Relaxed structures: amorphous SiO2/HfO2 with an oxide layer of 75% In and 25% Zr

Each slab has the added oxide between SiO2 below and HfO2 above. Learned potentials melted, quenched and relaxed it. DFT then relaxed only its middle, for up to 12 steps.

A slab (Hf24In6O109Si24Zr2), relaxed in r2SCAN:
165
Lattice="10.5 0 0 0 10.5 0 0 0 29" pbc="T T F"
O 8.869 8.301 5.228
O 10.175 5.834 5.349
O 0.759 0.532 5.486
O 0.396 3.266 5.531
O 6.502 7.397 5.476
O 6.655 10.052 5.478
O 6.299 2.237 5.615
O 8.28 4 5.63
O 0.887 8.255 5.79
Si 10.03 7.358 5.916
Si 7.415 8.677 5.873
Si 9.808 4.388 6.024
O 5.803 4.938 6.027
Si 6.811 3.659 6.221
Si 0.844 1.93 6.336
Si 6.358 0.833 6.46
Si 0.954 9.727 6.471
Si 6.037 6.415 6.671
O 2.39 1.992 6.899
O 2.43 9.941 7.139
O 4.859 0.7 7.176
O 4.779 7.23 7.313
O 7.738 0.859 7.358
O 10.222 1.77 7.536
O 9.678 7.114 7.479
O 7.6 8.695 7.515
O 10.159 9.803 7.494
Si 3.263 0.778 7.61
O 9.866 4.404 7.639
O 6.827 3.411 7.818
O 7.197 6.24 7.829
Si 9.21 0.554 8.005
Si 8.287 7.394 8.248
O 2.878 5.903 8.38
O 4.265 3.652 8.637
Si 3.914 7.117 8.656
O 1.411 3.714 9.008
Si 5.828 3.399 9.054
Si 2.878 4.428 9.134
O 3.093 8.441 9.057
O 3.217 1.028 9.216
Si 10.346 4.27 9.156
O 8.999 0.254 9.563
O 5.964 1.883 9.611
O 0.097 5.703 9.849
O 8.661 7.457 9.813
O 4.92 6.899 9.956
O 9.135 3.571 10.067
O 6.53 4.403 10.13
O 0.711 8.257 10.132
Si 2.251 8.564 10.436
Si 10.12 7.105 10.487
O 3.107 4.573 10.722
Si 3.082 0.941 10.828
Si 6.127 1.437 11.148
Si 7.794 3.889 11.057
O 2.467 9.982 11.136
Si 8.793 0.107 11.165
O 7.152 0.212 11.398
O 1.941 1.942 11.414
Si 4.535 7.184 11.512
O 2.939 7.535 11.491
O 4.574 1.055 11.567
O 9.759 1.268 11.753
O 6.979 2.654 11.858
O 9.164 9.239 11.89
O 10.252 6.842 12.079
O 8.222 4.88 12.218
Si 3.345 4.723 12.285
O 5.343 8.337 12.314
Si 0.648 1.761 12.446
O 4.612 5.836 12.434
O 4.026 3.468 13.038
O 2.04 5.427 12.962
In 10.049 5.01 13.135
O 0.295 3.136 13.168
O 1.131 0.614 13.498
In 10.024 8.404 13.495
Zr 5.391 9.002 14.162
In 5.357 4.339 14.272
O 1.365 8.313 14.547
O 9.495 6.628 14.587
Hf 1.958 6.328 14.735
O 6.268 0.244 15.049
O 3.992 7.989 15.03
O 6.982 8.138 15.031
O 6.983 5.044 15.137
O 3.636 5.303 15.138
O 9.707 9.893 15.081
O 0.785 4.779 15.243
O 3.434 0.311 15.291
Hf 1.364 10.414 15.286
Hf 8.039 6.459 15.938
Zr 8.025 9.758 16.032
O 0.803 1.593 16.244
O 4.7 3.116 16.188
Hf 4.878 1.075 16.281
Hf 0.318 3.431 16.658
O 2.19 6.58 16.924
Hf 3.632 4.682 17.027
Hf 3.571 8.16 17.003
O 9.499 5.218 17.113
O 4.759 6.378 17.224
O 8.543 8.217 17.202
O 2.003 9.434 17.228
O 5.079 9.645 17.226
O 7.946 0.599 17.465
O 1.783 4.129 17.767
O 7.279 6.037 17.877
In 0.638 6.171 18.224
O 9.512 2.895 18.268
O 4.827 1.447 18.388
Hf 8.405 4.609 18.841
O 4.412 4.464 18.995
Hf 5.602 6.54 19.026
O 4.056 8.027 19.024
O 0.188 7.983 19.145
Hf 8.54 1.326 19.159
O 7.173 2.923 19.223
In 1.409 9.693 19.207
Hf 5.111 9.839 19.231
In 8.656 8.141 19.394
O 6.608 8.261 19.452
Hf 5.301 2.819 19.686
O 10.097 0.131 19.753
O 9.99 5.375 19.79
O 6.79 0.347 19.91
O 3.253 10.432 19.878
O 6.779 5.235 20.017
O 1.526 1.57 21.481
O 5.029 1.565 21.48
O 8.534 1.569 21.484
O 1.53 6.821 21.493
O 5.032 6.816 21.489
O 8.537 6.818 21.488
O 1.533 4.293 21.689
O 5.029 4.289 21.678
O 8.534 4.292 21.683
O 1.533 9.54 21.681
O 5.035 9.538 21.675
O 8.538 9.541 21.678
Hf 3.284 0.155 21.96
Hf 6.785 0.156 21.964
Hf 10.285 0.16 21.967
Hf 3.282 5.407 21.976
Hf 6.782 5.406 21.97
Hf 10.284 5.41 21.977
Hf 1.531 2.818 23.071
Hf 5.03 2.818 23.066
Hf 8.532 2.82 23.07
Hf 1.534 8.074 23.076
Hf 5.035 8.072 23.07
Hf 8.536 8.072 23.071
O 3.279 1.524 23.431
O 6.781 1.525 23.437
O 10.282 1.527 23.441
O 3.284 6.779 23.447
O 6.787 6.776 23.441
O 3.283 3.966 23.503
O 6.778 3.966 23.493
O 10.281 3.969 23.503
O 10.283 6.779 23.451
O 3.287 9.221 23.494
O 6.785 9.218 23.492
O 10.285 9.223 23.498

A slab (Hf24In6O109Si24Zr2), relaxed in r2SCAN:
165
Lattice="10.5 0 0 0 10.5 0 0 0 29" pbc="T T F"
O 4.819 0.511 5.405
O 2.461 5.691 5.568
O 5.513 8.206 5.557
O 10.147 10.12 5.645
O 2.208 0.648 5.733
O 5.112 5.533 5.745
O 7.657 6.452 5.71
O 1.726 8.403 5.672
O 7.354 10.024 5.673
O 3.628 3.132 5.759
O 10.402 6.494 5.939
Si 5.764 9.775 6
Si 3.611 1.467 6.081
Si 6.106 6.777 6.149
Si 3.704 4.766 6.171
Si 1.471 6.856 6.206
Si 1.202 9.896 6.151
Si 8.765 9.824 6.489
Si 8.962 6.721 6.681
O 8.879 8.307 7.085
O 5.441 9.821 7.607
O 8.666 0.412 7.679
O 3.866 1.414 7.682
O 8.414 3.063 7.827
O 3.632 4.993 7.792
O 1.766 6.825 7.815
O 6.324 6.992 7.754
O 1.096 9.805 7.756
O 8.94 5.704 7.96
Si 5.03 0.634 8.498
O 6.371 1.542 8.549
Si 7.987 1.631 8.476
Si 3.048 6.274 8.637
Si 8.961 4.293 8.757
O 4.09 7.516 8.835
O 0.703 1.478 9.015
O 0.04 3.918 9.117
Si 5.619 7.146 9.171
Si 0.867 10.396 9.252
O 5.612 5.654 9.804
O 10.011 9.668 9.784
O 4.476 0.228 9.914
O 8.453 1.528 9.989
Si 0.769 2.761 9.998
O 8.142 4.414 10.143
O 2.595 5.688 10.109
O 6.188 8.176 10.25
O 2.288 2.869 10.533
O 1.865 10.302 10.577
O 2.489 7.92 11.188
O 4.521 3.757 11.269
Si 5.269 5.142 11.274
Si 9.585 9.477 11.319
O 10.409 2.533 11.364
Si 4.792 0.219 11.474
Si 8.968 1.797 11.473
O 8.347 8.501 11.526
Si 2.654 6.397 11.584
Si 6.752 8.71 11.681
O 6.337 10.315 11.733
Si 3.292 2.853 11.809
Si 8.064 4.363 11.779
Si 2.131 9.316 11.882
O 9.223 0.351 12.11
O 6.633 5.094 12.146
O 4.266 6.194 12.057
O 0.361 8.825 12.08
O 4.192 1.532 12.167
O 7.941 2.781 12.229
O 3.898 9.59 12.217
O 9.32 5.019 12.446
O 1.692 6.083 12.81
O 6.259 8.059 13.034
O 2.505 3.208 13.16
O 1.996 9.581 13.552
In 0.263 4.962 13.835
In 5.393 6.544 14.056
Zr 0.215 8.539 14.188
O 9.67 6.872 14.342
In 3.924 9.934 14.422
O 3.959 5.231 14.741
O 9.413 9.846 14.666
O 6.695 5.293 15
In 3.164 3.306 15.137
O 6.245 0.527 15.255
O 4.347 8.095 15.367
O 3.74 1.197 15.503
O 1.484 4.595 15.541
O 9.452 4.438 15.617
Zr 8.278 6.117 15.662
In 2.778 6.504 15.795
O 1.254 7.995 15.829
Hf 7.796 9.924 15.794
O 7.298 8.044 15.897
Hf 5.332 1.304 16.926
O 4.182 3.184 17.09
Hf 0.084 4.32 17.262
O 9.662 6.405 17.342
O 9.141 10.163 17.349
O 4.405 6.141 17.432
In 5.692 7.926 17.44
O 9.463 2.55 17.454
O 1.474 2.697 17.53
O 6.682 2.742 17.527
O 7.07 6.047 17.559
O 6.468 10.003 17.582
O 1.7 6.219 17.66
O 1.386 9.836 17.745
Hf 0.511 7.935 17.85
Hf 5.649 4.527 17.877
Hf 0.198 1.044 18.041
O 4.031 0.893 18.487
O 4.044 8.268 18.725
Hf 2.903 2.862 18.976
O 9.391 4.522 19.014
Hf 8.161 2.728 19.066
Hf 3.084 6.215 19.106
Hf 8.378 6.327 19.091
O 9.432 8.158 19.132
Hf 2.901 9.842 19.108
Hf 7.997 9.856 19.103
O 4.249 4.456 19.331
O 9.434 1.012 19.518
O 1.75 4.502 19.52
O 6.901 4.479 19.548
O 6.91 8.02 19.46
O 1.68 1.132 19.573
O 6.925 1.069 19.607
O 1.679 7.96 19.552
O 2.837 2.783 21.187
O 8.089 2.783 21.205
O 2.832 6.282 21.187
O 8.085 6.287 21.204
O 2.838 9.796 21.188
O 8.093 9.793 21.206
O 0.307 2.783 21.392
O 5.563 2.785 21.397
O 0.304 6.282 21.388
O 5.559 6.287 21.391
O 0.31 9.785 21.393
O 5.564 9.788 21.396
Hf 1.424 1.035 21.674
Hf 6.679 1.036 21.691
Hf 1.421 4.533 21.671
Hf 6.675 4.536 21.687
Hf 1.419 8.034 21.67
Hf 6.674 8.036 21.688
Hf 4.084 2.784 22.778
Hf 9.341 2.781 22.788
Hf 4.083 6.285 22.776
Hf 9.339 6.281 22.787
Hf 4.087 9.788 22.776
Hf 9.344 9.783 22.788
O 2.793 1.04 23.149
O 2.79 4.536 23.144
O 2.79 8.037 23.139
O 5.233 1.035 23.21
O 8.047 1.035 23.167
O 10.491 1.032 23.208
O 5.229 4.538 23.205
O 8.043 4.534 23.161
O 10.486 4.532 23.206
O 5.229 8.035 23.207
O 8.044 8.036 23.161
O 10.487 8.029 23.203

A slab (Hf24In6O109Si24Zr2), relaxed in r2SCAN:
165
Lattice="10.5 0 0 0 10.5 0 0 0 29" pbc="T T F"
O 3.032 5.545 5.24
O 3.666 2.724 5.317
O 1.016 7.548 5.274
O 8.821 7.913 5.541
O 10.329 9.98 5.465
O 4.324 0.111 5.701
O 6.169 8.656 5.665
O 1.853 0.997 5.848
O 6.963 6.157 5.905
Si 2.386 6.914 5.922
O 3.54 8.05 5.902
Si 10.304 8.427 5.943
O 9.912 2.078 5.961
Si 3.625 4.202 6.006
Si 3.38 1.358 6.168
Si 7.364 7.682 6.208
Si 4.714 9.126 6.246
Si 0.332 0.782 6.284
O 7.902 3.769 6.393
O 5.187 4.408 6.374
O 10.488 4.592 6.685
Si 9.413 3.357 6.829
Si 6.7 4.818 6.751
O 2.556 3.998 7.23
O 1.871 6.428 7.405
Si 1.29 4.928 7.641
O 10.494 8.426 7.573
O 3.558 1.579 7.775
O 7.48 7.823 7.808
O 4.841 9.188 7.847
O 0.295 0.471 7.887
O 9.469 2.91 8.389
O 6.757 5.049 8.362
Si 10.331 9.633 8.663
O 4.723 3.605 8.989
O 8.781 9.752 9.107
Si 4.057 2.098 9.193
O 1.118 4.601 9.163
Si 7.703 8.529 9.273
Si 4.914 9.737 9.37
O 5.066 0.857 9.632
Si 6.096 4.252 9.576
Si 8.829 3.505 9.762
O 0.878 9.16 9.802
O 7.207 3.12 9.914
O 6.301 9.074 9.903
O 9.07 5.047 10.027
O 3.581 9.246 10.16
O 2.886 2.154 10.316
O 8.374 7.613 10.43
In 0.506 5.636 10.685
Si 2.134 8.835 10.782
O 5.837 5.257 10.852
O 9.367 2.748 11.13
O 2.208 7.209 11.127
O 2.448 4.491 11.493
Si 2.884 2.931 11.747
Si 8.763 7.389 11.995
O 1.736 9.594 12.134
O 10.073 6.467 12.247
O 4.399 2.862 12.35
Si 6.454 5.403 12.357
Si 8.468 2.889 12.463
In 3.211 6.05 12.547
O 7.303 4.039 12.646
O 7.45 6.647 12.678
O 7.71 1.484 12.819
O 1.78 2.425 12.846
O 9.117 8.754 12.796
In 5.654 1.429 12.995
O 5.136 5.77 13.32
O 4.664 10.202 13.316
Zr 0.402 9.312 13.589
O 9.512 3.035 13.715
O 1.932 5.309 14.067
Zr 0.991 3.539 14.289
O 1.13 7.796 14.572
Si 3.823 9.718 14.576
O 2.24 10.178 14.615
O 10.17 0.171 14.887
O 6.397 1.382 15.043
In 8.59 1.466 14.969
O 4.09 8.193 14.988
In 5.245 6.454 15.482
O 2.724 2.951 15.552
O 10.337 4.953 15.561
O 6.754 4.936 15.769
In 8.471 6.078 15.794
Hf 1.407 6.338 15.785
O 4.064 0.384 15.87
O 0.385 2.383 16.006
Hf 1.916 1.062 16.061
O 3.375 5.672 16.241
O 6.958 7.618 16.239
Si 5.458 1.121 16.332
O 8.406 2.716 16.631
O 10.009 7.305 16.598
O 5.146 2.555 17.05
O 6.14 0.092 17.318
Hf 3.392 3.859 17.297
Hf 10.128 3.463 17.533
O 1.209 10.252 17.474
O 1.4 4.733 17.593
Hf 6.857 3.667 17.718
O 8.627 4.933 17.749
O 8.675 9.658 17.735
O 5.156 4.925 17.84
O 1.969 7.645 17.85
Hf 10.441 8.696 17.92
Hf 6.739 8.816 17.858
O 2.476 1.984 17.996
O 4.745 8.019 18.137
Si 3.245 8.262 18.738
O 10.27 1.869 18.838
O 7.404 2.194 18.959
O 7.02 7.143 19.104
Hf 1.468 0.757 19.243
Hf 8.459 0.609 19.294
Hf 1.572 5.834 19.32
O 10.297 7.183 19.317
Hf 8.66 5.998 19.427
Hf 5.21 6.129 19.368
O 3.215 4.551 19.549
O 2.971 9.672 19.491
O 10.354 4.602 19.718
O 6.851 4.704 19.721
O 10.385 9.899 19.736
O 3.296 7.062 19.85
O 7.03 9.752 19.752
O 1.586 0.471 21.389
O 5.093 0.473 21.384
O 8.596 0.467 21.393
O 1.583 5.718 21.39
O 5.092 5.718 21.386
O 8.588 5.717 21.389
O 1.587 3.194 21.578
O 5.09 3.197 21.579
O 8.587 3.19 21.578
O 1.591 8.446 21.581
O 5.095 8.448 21.569
O 8.597 8.443 21.581
Hf 3.337 4.314 21.871
Hf 6.841 4.314 21.873
Hf 10.336 4.313 21.871
Hf 3.344 9.565 21.867
Hf 6.847 9.566 21.867
Hf 10.344 9.566 21.878
Hf 1.589 1.729 22.97
Hf 5.091 1.731 22.968
Hf 8.589 1.729 22.974
Hf 1.588 6.98 22.97
Hf 5.091 6.983 22.963
Hf 8.59 6.978 22.971
O 3.345 0.442 23.335
O 6.841 0.442 23.337
O 3.339 5.694 23.335
O 6.841 5.692 23.341
O 10.338 5.689 23.341
O 10.344 0.441 23.35
O 3.338 2.882 23.398
O 6.839 2.883 23.402
O 10.337 2.881 23.399
O 3.344 8.133 23.392
O 6.839 8.133 23.393
O 10.341 8.131 23.406

A slab (Hf24In6O109Si24Zr2), relaxed in r2SCAN:
165
Lattice="10.5 0 0 0 10.5 0 0 0 29" pbc="T T F"
O 9.397 2.346 5.231
O 8.346 4.826 5.238
O 0.727 4.237 5.264
Si 9.644 3.925 5.633
O 1.41 1.772 5.701
O 10.32 10.194 5.722
O 6.551 6.678 5.845
O 3.377 3.662 5.908
Si 10.37 1.303 6.017
Si 1.814 3.294 6.111
O 2.364 9.515 6.226
Si 7.235 5.285 6.354
O 4.699 8.564 6.45
O 6.019 4.172 6.5
Si 0.819 9.331 6.677
O 4.219 6.012 6.769
Si 5.361 7.169 6.837
Si 4.443 4.417 6.892
O 0.429 7.787 7.005
O 9.6 4.135 7.22
Si 3.451 9.07 7.354
O 9.992 1.498 7.598
O 1.483 3.366 7.709
O 7.773 5.666 7.864
O 2.749 7.837 8.192
O 0.869 9.965 8.177
Si 0.24 4.218 8.338
O 4.112 3.984 8.417
O 0.948 5.666 8.45
Si 1.226 7.245 8.354
O 5.928 7.349 8.364
O 4.053 10.207 8.357
Si 10.428 0.563 8.852
Si 7.402 6.872 8.869
O 8.217 8.274 8.926
O 5.164 1.897 9.398
O 9.034 0.145 9.539
Si 4.936 0.33 9.558
O 6.393 10.124 9.564
Si 4.858 3.455 9.748
O 10.258 3.625 9.726
O 0.526 7.773 9.75
O 6.331 4.179 9.825
Si 7.876 9.58 9.832
O 0.882 1.123 10.023
O 7.778 6.265 10.371
O 4.181 0.118 10.99
Si 7.177 4.833 11.031
O 4.018 3.714 11.074
Si 10.007 3.76 11.315
In 10.103 6.953 11.364
O 7.994 9.173 11.401
O 8.442 3.95 11.48
Si 0.763 1.135 11.611
O 0.358 5.031 11.835
O 10.299 2.335 12.057
O 2.202 1.543 12.264
O 0.433 10.174 12.255
Si 3.552 0.56 12.387
O 6.394 5.054 12.361
O 1.177 7.615 12.646
In 4.42 4.965 12.694
Si 7.449 9.752 12.836
O 4.329 7.024 12.868
O 7.317 0.859 12.966
Si 1.392 9.136 13.097
O 5.92 9.236 13.106
O 2.922 9.702 13.059
O 4.338 1.54 13.381
O 9.351 6.484 13.503
O 2.777 4.53 13.797
Si 5.332 7.852 13.787
O 8.595 9.216 13.845
In 0.945 5.656 13.952
O 6.735 7.067 14.061
Zr 6.155 1.739 14.358
In 2.251 2.673 14.351
O 0.357 3.708 14.454
O 5.569 3.819 14.647
Si 8.172 6.706 14.588
O 1.038 9.191 14.706
O 4.692 8.143 15.236
O 7.701 2.874 15.402
In 9.784 2.442 15.542
O 7.921 5.361 15.541
Zr 9.641 9.352 15.529
O 1.31 1.403 15.665
Si 6.775 4.185 15.662
O 1.605 6.576 15.732
O 8.738 0.6 15.822
O 5.328 0.801 15.774
In 2.792 8.346 15.777
O 8.698 7.588 15.882
O 6.208 4.459 17.169
O 3.018 9.901 17.261
O 10.285 4.882 17.433
O 10.293 10.01 17.471
O 10.126 2.125 17.622
O 3.255 4.801 17.574
O 3.314 7.324 17.648
O 6.858 9.919 17.598
Hf 5.066 0.739 17.744
Hf 1.55 0.863 17.736
O 3.308 1.961 17.651
Hf 8.684 6.247 17.703
O 6.713 7.03 17.743
O 10.375 7.399 17.712
O 6.77 1.935 17.764
Hf 1.516 6.004 17.806
Hf 8.428 0.72 17.983
Hf 4.924 5.991 18.009
O 8.343 4.607 18.974
Hf 3.229 3.401 19.102
Hf 6.689 3.384 19.135
Hf 10.192 3.528 19.093
Hf 6.754 8.592 19.1
Hf 3.207 8.723 19.146
Hf 10.331 8.744 19.193
O 4.935 9.786 19.191
O 1.457 4.571 19.32
O 1.535 9.91 19.329
O 5.021 4.606 19.437
O 8.563 9.81 19.424
O 1.459 2.074 19.471
O 8.555 7.295 19.516
O 4.985 2.054 19.557
O 8.507 2.102 19.607
O 1.558 7.304 19.57
O 4.967 7.302 19.608
O 3.25 3.207 21.233
O 6.75 3.209 21.234
O 10.244 3.211 21.235
O 3.249 8.459 21.245
O 6.751 8.461 21.247
O 10.243 8.463 21.248
O 3.251 0.681 21.431
O 6.752 0.681 21.434
O 10.251 0.683 21.434
O 3.252 5.934 21.437
O 6.754 5.934 21.439
O 10.252 5.936 21.441
Hf 1.501 1.797 21.716
Hf 5.003 1.796 21.716
Hf 8.501 1.799 21.719
Hf 1.502 7.049 21.73
Hf 5.004 7.048 21.73
Hf 8.502 7.052 21.734
Hf 3.252 4.459 22.819
Hf 6.753 4.458 22.822
Hf 10.252 4.46 22.823
Hf 3.252 9.714 22.826
Hf 6.752 9.714 22.828
Hf 10.251 9.716 22.829
O 1.503 0.361 23.247
O 5 0.361 23.248
O 1.501 3.166 23.187
O 5.002 3.165 23.188
O 8.5 3.166 23.194
O 1.499 8.42 23.201
O 5.001 8.419 23.202
O 8.499 8.42 23.209
O 8.502 0.363 23.25
O 1.505 5.606 23.253
O 5.002 5.605 23.252
O 8.503 5.607 23.254

A slab (Hf24In6O109Si24Zr2), relaxed in r2SCAN:
165
Lattice="10.5 0 0 0 10.5 0 0 0 29" pbc="T T F"
O 6.332 1.3 5.23
O 9.19 0.723 5.25
O 3.861 0.31 5.393
O 1.359 10.039 5.476
O 3.289 8.157 5.657
O 3.444 5.372 5.809
Si 7.74 1.018 6.004
Si 2.856 9.693 6.039
Si 10.483 0.13 6.122
Si 4.929 1.329 6.083
O 4.402 2.863 6.163
Si 3.821 6.833 6.436
O 5.456 6.79 6.453
O 7.414 4.981 6.723
O 1.947 3.514 6.809
Si 3.469 4.04 6.759
O 8.003 7.577 6.819
O 7.447 10.14 6.786
O 0.426 1.409 6.992
O 7.867 2.301 6.991
O 9.841 3.925 6.957
O 9.927 9.384 6.995
Si 6.879 6.454 7.148
Si 0.567 2.962 7.383
Si 8.284 3.799 7.418
Si 8.409 9.022 7.424
O 5.157 0.792 7.617
O 3.045 9.826 7.669
O 3.082 6.84 7.914
O 3.98 4.497 8.264
O 5.314 8.679 8.437
Si 4.472 10.071 8.443
O 6.716 6.516 8.767
O 0.556 2.949 9.001
O 8.104 3.951 9.01
O 8.279 9.181 9.016
Si 3.431 5.8 9.114
Si 5.679 7.607 9.583
Si 7.28 5.003 9.958
O 4.474 6.674 10.035
O 4.31 10.316 10.019
O 2.26 5.363 10.075
O 5.82 4.407 10.275
O 6.899 0.294 10.448
O 1.162 0.96 10.544
Si 0.428 2.384 10.478
Si 7.705 9.414 10.52
O 6.571 8.232 10.751
O 9.363 2.344 10.904
O 5.043 1.981 10.974
O 7.973 5.859 11.031
Si 5.378 0.421 11.113
O 0.098 6.085 11.261
Si 1.366 5.152 11.426
Si 5.553 3.377 11.536
O 1.149 3.488 11.477
O 2.02 9.19 11.735
O 8.755 9.264 11.802
Si 1.629 0.223 11.956
O 7.072 3.259 12.078
Si 8.487 2.54 12.254
In 9.157 6.855 12.485
O 5.44 10.206 12.518
O 4.464 3.841 12.602
O 2.67 1.206 12.679
O 0.214 0.331 12.802
O 2.15 5.361 12.824
O 8.191 1.089 12.861
In 2.338 7.696 13.082
Si 9.208 10.35 13.076
O 9.329 3.503 13.229
O 4.297 6.965 13.209
In 2.379 3.054 13.416
O 7.507 7.367 13.634
In 5.476 8.597 13.733
O 0.366 7.321 13.798
In 4.532 5.181 14.195
O 3.469 9.21 14.342
O 9.162 9.982 14.624
Si 9.726 3.67 14.786
O 0.78 3.185 14.917
O 3.228 3.853 15.15
O 6.288 5.029 15.125
O 9.325 5.22 15.161
O 1.863 0.541 15.534
Hf 7.365 6.588 15.495
O 5.863 8.007 15.698
Si 2.698 9.683 15.653
In 10.348 0.746 15.813
O 8.95 2.601 15.752
Zr 0.241 6.767 15.75
O 1.717 8.335 15.986
O 9.072 7.672 16.114
Hf 2.265 3.556 16.942
O 0.995 5.167 16.897
O 3.555 9.69 17.095
O 4.025 4.552 17.46
O 10.407 9.932 17.51
O 3.688 2.047 17.624
O 0.277 2.152 17.599
O 7.154 6.943 17.613
O 7.084 1.77 17.721
O 7.164 4.28 17.662
O 7.254 9.505 17.693
Hf 8.753 2.976 17.816
O 3.717 7.198 17.785
Zr 5.495 8.338 17.764
O 0.279 7.315 17.933
Hf 5.457 3.169 18.057
Hf 2.06 8.325 18.067
Hf 8.95 8.471 18.096
O 9.239 4.608 18.959
Hf 3.593 0.68 19.118
O 2.067 4.472 19.07
Hf 0.455 5.632 19.13
O 5.247 9.864 19.137
Hf 7.126 0.383 19.193
Hf 0.228 0.684 19.169
Hf 3.791 5.689 19.175
Hf 7.259 5.692 19.191
O 1.961 9.862 19.27
O 5.489 4.524 19.547
O 5.394 1.843 19.648
O 8.944 1.895 19.558
O 5.554 7.08 19.574
O 8.845 7.09 19.643
O 8.959 9.892 19.554
O 1.936 1.784 19.71
O 2.045 7.014 19.682
O 0.214 0.67 21.296
O 3.711 0.671 21.298
O 7.213 0.67 21.297
O 0.215 5.921 21.3
O 3.712 5.92 21.301
O 7.21 5.922 21.301
O 0.212 3.192 21.489
O 3.712 3.193 21.493
O 7.213 3.193 21.491
O 0.212 8.442 21.491
O 3.715 8.445 21.49
O 7.211 8.442 21.494
Hf 1.962 2.074 21.781
Hf 5.462 2.075 21.782
Hf 8.962 2.074 21.781
Hf 1.963 7.325 21.784
Hf 5.461 7.323 21.787
Hf 8.962 7.324 21.785
Hf 0.213 4.658 22.879
Hf 3.712 4.658 22.882
Hf 7.212 4.658 22.88
Hf 0.213 9.909 22.878
Hf 3.714 9.909 22.879
Hf 7.213 9.908 22.88
O 5.463 0.693 23.249
O 8.962 0.694 23.25
O 1.961 0.698 23.254
O 1.96 3.507 23.308
O 5.463 3.503 23.311
O 8.963 3.505 23.309
O 1.962 5.949 23.257
O 5.459 5.944 23.256
O 8.963 5.945 23.254
O 1.964 8.759 23.307
O 5.462 8.752 23.316
O 8.963 8.755 23.312

A slab (Hf24In6O109Si24Zr2), relaxed in r2SCAN:
165
Lattice="10.5 0 0 0 10.5 0 0 0 29" pbc="T T F"
O 3.067 4.83 5.215
O 5.625 4.54 5.335
O 4.667 7.1 5.283
O 2.52 8.545 5.41
O 5.421 1.825 5.596
O 1.335 2.779 5.625
Si 4.436 5.567 5.729
O 0.04 7.7 5.745
O 4.965 9.688 5.728
O 0.708 10.421 5.668
O 9.241 5.176 5.856
Si 4.02 8.399 6.019
O 3.071 0.876 6.116
O 7.597 3.036 6.094
Si 1.106 8.886 6.128
Si 1.522 1.25 6.23
Si 5.995 3.208 6.2
Si 2.011 4.146 6.257
Si 4.64 0.647 6.362
Si 10.241 6.297 6.523
O 1.077 5.396 6.711
Si 8.636 4.002 6.825
O 4.352 5.691 7.35
O 9.753 3.099 7.566
O 2.792 3.655 7.61
O 3.855 8.33 7.649
O 5.402 3.393 7.724
O 1.115 1.322 7.775
O 1.316 8.785 7.754
O 5.012 0.699 7.946
O 9.558 6.74 7.942
O 7.817 4.798 7.981
Si 4.153 4.334 8.209
Si 10.461 2.067 8.584
Si 2.661 8.774 8.671
O 9.278 0.929 8.929
Si 8.626 5.834 8.911
O 3.036 10.225 9.335
Si 4.111 0.942 9.363
O 7.567 6.825 9.479
O 4.303 4.938 9.719
O 3.163 2.255 9.884
O 9.579 4.946 9.887
O 7.562 9.454 9.892
O 0.517 2.365 10.03
O 2.533 7.832 9.952
Si 8.658 0.175 10.234
O 5.453 7.548 10.433
Si 7.043 7.996 10.41
O 5.216 0.949 10.521
Si 4.876 6.006 10.849
Si 1.872 2.626 10.88
O 7.761 1.289 11.03
O 9.812 10.116 11.218
O 1.401 4.157 11.306
Si 10.311 4.675 11.328
Si 2.926 7.902 11.523
Si 6.299 1.185 11.693
O 6.013 5.316 11.695
O 3.575 6.438 11.782
O 7.78 7.735 11.814
O 10.409 6.203 11.873
O 1.902 1.697 12.228
O 1.436 8.318 12.195
O 9.298 3.83 12.255
O 3.804 9.015 12.262
O 6.125 2.548 12.606
In 0.723 10.459 12.572
In 7.365 4.273 12.713
O 6.119 10.495 12.756
Si 0.524 7.176 12.955
Si 8.208 7.632 13.331
O 9.791 8.022 13.614
O 8.024 6.087 13.869
O 1.55 6.446 13.923
Zr 4.821 9.54 13.894
O 7.252 8.613 14.134
O 4.016 0.769 14.384
O 1.166 0.198 14.535
In 5.609 2.132 14.634
In 2.285 2.039 14.679
O 3.797 3.563 15.012
O 6.455 4.162 14.975
O 0.835 3.352 15.175
O 7.368 1.141 15.271
O 3.068 8.411 15.323
Zr 2.554 6.444 15.611
Hf 7.665 5.542 15.818
O 5.48 9.158 15.829
In 7.521 9.535 15.912
O 4.604 6.37 16.044
O 8.99 4.176 16.252
O 0.653 5.689 16.304
Si 0.141 4.076 16.387
In 1.848 9.819 16.384
Hf 4.795 4.315 16.576
O 8.088 7.382 16.576
O 5.332 2.249 16.845
O 2.323 1.382 16.912
O 9.856 1.817 17.077
Hf 7.97 1.969 17.068
Hf 4.491 8.158 17.204
O 2.385 7.36 17.509
O 3.161 4.805 17.611
O 6.625 5.219 17.613
O 7.521 0.041 17.708
O 3.663 9.857 17.742
O 0.337 10.018 17.78
O 0.539 3.904 17.986
Hf 4.121 1.373 18.311
Hf 0.888 1.677 18.348
Hf 1.001 6.111 18.312
O 6.076 8.196 18.499
Hf 7.936 7.064 18.62
O 10.085 7.408 18.678
O 7.651 2.78 18.803
O 4.978 3.141 19.12
O 2.615 2.428 19.217
Hf 6.653 4.238 19.609
Hf 3.359 4.313 19.648
Hf 10.085 9.503 19.608
Hf 6.83 9.924 19.564
O 5.139 0.48 19.837
O 8.166 5.609 19.906
O 8.245 8.473 19.89
O 8.611 0.373 20.027
O 1.007 0.469 19.977
O 4.968 5.511 20.038
O 1.749 5.595 20.015
O 3.219 4.372 21.697
O 6.718 4.373 21.695
O 10.222 4.373 21.695
O 3.219 9.622 21.695
O 6.72 9.623 21.692
O 10.22 9.624 21.693
O 3.221 1.65 21.889
O 6.72 1.649 21.887
O 10.222 1.65 21.888
O 3.22 6.898 21.892
O 6.721 6.899 21.888
O 10.221 6.9 21.889
Hf 1.47 0.537 22.178
Hf 4.97 0.536 22.177
Hf 8.471 0.537 22.177
Hf 1.47 5.786 22.18
Hf 4.97 5.785 22.18
Hf 8.471 5.786 22.179
Hf 3.221 3.121 23.279
Hf 6.721 3.121 23.278
Hf 10.221 3.122 23.278
Hf 3.222 8.372 23.279
Hf 6.721 8.372 23.276
Hf 10.221 8.373 23.278
O 8.469 9.666 23.649
O 1.471 1.974 23.703
O 4.971 1.976 23.703
O 8.47 1.974 23.701
O 1.468 4.417 23.655
O 4.97 4.417 23.654
O 8.47 4.415 23.651
O 1.47 7.225 23.704
O 4.972 7.227 23.702
O 8.471 7.225 23.703
O 1.468 9.667 23.652
O 4.971 9.667 23.651
